Relaxed structures: In0.0625Al0.9375As/GaAs0.0625Sb0.9375 on InP(110)

Each layer is strained to the substrate's lattice, and an alloy is one quasirandom cell.

A superlattice of the two layers (Al30As34Ga32In2Sb30), relaxed in r2SCAN:
128
Lattice="8.3226 0 0 0 11.77 0 0 0 33.3793" pbc="T T T"
As 2.082 4.405 1.04
As 6.24 4.405 1.04
As 2.182 10.19 1.024
As 6.141 10.19 1.024
In 0 11.655 1
Al 0 5.782 1.082
Al 4.161 5.79 1.057
Al 4.161 11.661 1.078
As 4.161 1.446 3.005
Al 2.092 2.884 2.994
Al 6.23 2.884 2.994
As 0 7.331 3.009
As 4.161 7.307 3.012
Al 2.095 8.725 2.997
Al 6.228 8.725 2.997
As 0 1.522 3.057
As 2.078 10.273 4.949
As 6.245 10.273 4.949
As 2.089 4.402 4.954
As 6.233 4.402 4.954
Al 0 5.821 4.972
Al 4.161 5.81 4.968
Al 0 11.718 4.957
Al 4.161 11.704 4.969
As 4.161 1.443 6.939
As 0 1.52 6.859
Al 2.092 2.899 6.918
Al 6.23 2.899 6.918
As 0 7.329 6.938
As 4.161 7.304 6.928
Al 2.095 8.741 6.908
Al 6.227 8.741 6.908
As 2.08 4.385 8.903
As 6.243 4.385 8.903
Al 0 5.821 8.908
Al 4.161 5.815 8.917
As 2.183 10.184 8.903
As 6.14 10.184 8.903
In 0 11.69 8.944
Al 4.161 11.705 8.91
As 4.161 1.447 10.882
Al 2.095 2.904 10.893
Al 6.228 2.904 10.893
As 0 7.324 10.881
As 4.161 7.293 10.913
Al 2.098 8.731 10.888
Al 6.225 8.731 10.888
As 0 1.53 11.031
Al 0 5.812 12.85
As 2.082 10.274 12.829
As 6.241 10.274 12.829
Al 4.161 11.692 12.845
As 2.087 4.408 12.853
As 6.235 4.408 12.853
Al 4.161 5.816 12.895
Al 0 11.691 12.915
As 4.161 1.461 14.777
Al 2.075 2.834 14.755
Al 6.248 2.834 14.755
As 0 7.353 14.782
As 4.161 7.357 14.834
Al 2.073 8.742 14.77
Al 6.25 8.743 14.77
As 0 1.452 14.862
Ga 4.161 0.098 16.833
Ga 0 5.978 16.824
Sb 2.062 4.389 16.9
Sb 6.261 4.389 16.9
Ga 4.161 5.942 16.867
Sb 2.061 10.336 16.905
Sb 6.261 10.336 16.905
Ga 0 0.173 16.982
As 0 1.509 19.085
Sb 4.161 1.499 19.06
Ga 1.987 2.954 19.105
Ga 6.336 2.954 19.105
Sb 0 7.381 19.054
Sb 4.161 7.372 19.071
Ga 2.085 8.917 19.098
Ga 6.237 8.917 19.098
Ga 0 0.153 21.172
Ga 4.161 0.085 21.267
Sb 2.062 4.416 21.286
Sb 6.26 4.416 21.286
Ga 4.161 5.938 21.262
Ga 0 5.973 21.268
Sb 2.064 10.351 21.28
Sb 6.259 10.351 21.28
Sb 0 1.482 23.468
Sb 4.161 1.501 23.477
Ga 2.07 3.021 23.497
Ga 6.252 3.021 23.497
Sb 0 7.386 23.477
Sb 4.161 7.388 23.472
Ga 2.066 8.936 23.495
Ga 6.256 8.936 23.495
Ga 4.161 0.082 25.682
Sb 2.063 4.415 25.711
Sb 6.26 4.415 25.711
Ga 4.161 5.939 25.68
Ga 0 5.971 25.682
Sb 2.064 10.35 25.713
Sb 6.259 10.35 25.713
Ga 0 0.151 25.755
As 0 1.502 27.832
Sb 4.161 1.498 27.883
Ga 1.984 2.939 27.894
Ga 6.338 2.939 27.894
Sb 0 7.385 27.887
Sb 4.161 7.388 27.856
Ga 2.081 8.916 27.906
Ga 6.241 8.916 27.906
Ga 0 0.166 29.909
Ga 4.161 5.923 30.01
Ga 4.161 0.094 30.088
Sb 2.065 4.406 30.086
Sb 6.258 4.406 30.086
Ga 0 5.972 30.089
Sb 2.062 10.35 30.102
Sb 6.261 10.35 30.102
Sb 0 1.545 32.148
Sb 4.161 7.309 32.238
Sb 4.161 1.473 32.321
Sb 0 7.351 32.315
Ga 2.095 8.898 32.316
Ga 6.228 8.898 32.316
Ga 2.095 3.062 32.35
Ga 6.227 3.062 32.35
